Relaxed point defects in TaZr2Si2 (Immm)

Each is one defect in a periodic cell, named by the atoms that it adds and removes. Nearby atoms may have rearranged, and its site needn't be the most stable one. Unless it was free, the lattice is the bulk crystal's, which may come from another functional.

One Zr vacancy (Si24Ta12Zr23), relaxed in r2SCAN:
59
Lattice="-8.2126 5.7812 0 -16.4252 0 0 0 0 11.3572" pbc="T T T"
Ta -16.413 0.006 0
Si -12.305 1.12 0
Si -4.076 1.206 0
Zr -18.099 2.891 0
Zr -10.021 2.891 0
Zr -6.432 2.891 0
Si -20.501 4.575 0
Si -12.305 4.661 0
Ta -16.413 5.775 0
Ta -12.43 2.891 1.812
Zr -10.541 0.007 1.881
Zr -5.851 0.048 1.898
Si -16.352 1.726 1.873
Si -8.196 1.723 1.884
Ta -20.504 2.891 1.909
Si -16.352 4.055 1.873
Si -8.196 4.058 1.884
Zr -22.276 5.733 1.898
Zr -10.541 5.775 1.881
Ta -8.213 0 3.772
Ta -0.001 0 3.772
Si -12.318 1.201 3.757
Si -4.099 1.164 3.787
Zr -18.167 2.891 3.763
Zr -14.67 2.891 3.849
Zr -9.986 2.891 3.751
Zr -6.447 2.891 3.8
Si -20.524 4.617 3.787
Si -12.318 4.58 3.757
Zr -14.08 0.001 5.679
Zr -10.562 0.018 5.679
Si -16.447 1.709 5.679
Si -8.231 1.714 5.679
Ta -20.512 2.891 5.679
Ta -12.309 2.891 5.679
Si -16.447 4.072 5.679
Si -8.231 4.067 5.679
Zr -14.08 5.78 5.679
Zr -10.562 5.763 5.679
Zr -14.67 2.891 7.508
Ta -8.213 0 7.585
Ta -0.001 0 7.585
Si -12.318 1.201 7.6
Si -4.099 1.164 7.57
Zr -18.167 2.891 7.594
Zr -9.986 2.891 7.606
Zr -6.447 2.891 7.557
Si -20.524 4.617 7.57
Si -12.318 4.58 7.6
Ta -20.504 2.891 9.448
Zr -10.541 0.007 9.476
Zr -5.851 0.048 9.459
Si -16.352 1.726 9.484
Si -8.196 1.723 9.474
Ta -12.43 2.891 9.545
Si -16.352 4.055 9.484
Si -8.196 4.058 9.474
Zr -22.276 5.733 9.459
Zr -10.541 5.775 9.476

One Ta vacancy (Si24Ta11Zr24), relaxed in r2SCAN:
59
Lattice="-8.2126 5.7812 0 -16.4252 0 0 0 0 11.3572" pbc="T T T"
Ta -8.213 0 0
Si -12.368 1.173 0
Si -4.057 1.173 0
Zr -18.181 2.888 0
Zr -14.669 2.888 0
Zr -9.969 2.894 0
Zr -6.457 2.894 0
Si -20.58 4.608 0
Si -12.27 4.608 0
Si -16.425 1.623 1.81
Si -8.213 4.158 1.81
Zr -14.068 0 1.916
Zr -10.557 0 1.878
Zr -5.868 0 1.878
Zr -2.357 0 1.916
Si -8.213 1.747 1.895
Ta -12.319 2.891 1.891
Ta -4.106 2.891 1.891
Si -16.425 4.034 1.895
Ta -8.213 0 3.778
Ta 0 0 3.809
Si -12.314 1.174 3.787
Si -4.112 1.174 3.787
Zr -18.18 2.876 3.773
Zr -14.671 2.876 3.773
Zr -9.967 2.905 3.773
Zr -6.458 2.905 3.773
Si -20.526 4.607 3.787
Si -12.324 4.607 3.787
Zr -14.072 0 5.679
Zr -10.541 0 5.679
Zr -5.884 0 5.679
Zr -2.354 0 5.679
Si -16.425 1.728 5.679
Si -8.213 1.712 5.679
Ta -12.319 2.891 5.679
Ta -4.106 2.891 5.679
Si -16.425 4.069 5.679
Si -8.213 4.054 5.679
Ta 0 0 7.548
Ta -8.213 0 7.579
Si -12.314 1.174 7.57
Si -4.112 1.174 7.57
Zr -18.18 2.876 7.584
Zr -14.671 2.876 7.584
Zr -9.967 2.905 7.584
Zr -6.458 2.905 7.584
Si -20.526 4.607 7.57
Si -12.324 4.607 7.57
Zr -14.068 0 9.441
Zr -2.357 0 9.441
Zr -10.557 0 9.48
Zr -5.868 0 9.48
Si -16.425 1.623 9.547
Si -8.213 1.747 9.462
Ta -12.319 2.891 9.466
Ta -4.106 2.891 9.466
Si -16.425 4.034 9.462
Si -8.213 4.158 9.547

One Si vacancy (Si23Ta12Zr24, net moment 1.4 μB), relaxed in r2SCAN:
59
Lattice="-8.2126 5.7812 0 -16.4252 0 0 0 0 11.3572" pbc="T T T"
Ta -16.425 0.032 0.029
Si -12.323 1.164 0.002
Si -4.102 1.164 0.002
Zr -9.978 2.888 0.01
Zr -6.448 2.888 0.01
Si -20.52 4.598 0.001
Si -12.33 4.598 0.001
Ta -16.425 5.768 0.027
Si -8.213 1.734 1.893
Ta -20.501 2.877 1.893
Ta -12.349 2.877 1.893
Si -16.425 3.954 1.893
Si -8.213 4.1 1.893
Zr -22.283 5.711 1.893
Zr -10.567 5.711 1.893
Zr -18.77 5.78 1.893
Zr -14.08 5.78 1.893
Ta -16.425 0.032 3.757
Si -12.323 1.164 3.784
Si -4.102 1.164 3.784
Zr -18.185 2.902 3.801
Zr -14.666 2.902 3.801
Zr -9.978 2.888 3.776
Zr -6.448 2.888 3.776
Si -20.52 4.598 3.785
Si -12.33 4.598 3.785
Ta -16.425 5.768 3.759
Zr -10.555 0.002 5.67
Zr -5.87 0.002 5.67
Si -16.425 1.727 5.659
Si -8.213 1.72 5.662
Ta -12.323 2.884 5.674
Ta -4.102 2.884 5.674
Si -16.425 4.08 5.685
Si -8.213 4.087 5.654
Zr -22.298 5.775 5.67
Zr -10.553 5.775 5.67
Ta -16.425 0.007 7.571
Ta -8.213 0.015 7.571
Si -12.323 1.172 7.571
Si -4.103 1.172 7.571
Zr -18.184 2.893 7.571
Zr -14.666 2.893 7.571
Zr -9.966 2.894 7.571
Zr -6.459 2.894 7.571
Si -20.528 4.604 7.571
Si -12.322 4.604 7.571
Zr -10.555 0.002 9.473
Zr -5.87 0.002 9.473
Si -16.425 1.727 9.484
Si -8.213 1.72 9.481
Ta -12.323 2.884 9.469
Ta -4.102 2.884 9.469
Si -16.425 4.08 9.458
Si -8.213 4.087 9.489
Zr -22.298 5.775 9.473
Zr -10.553 5.775 9.473
Zr -18.185 2.902 11.342
Zr -14.666 2.902 11.342
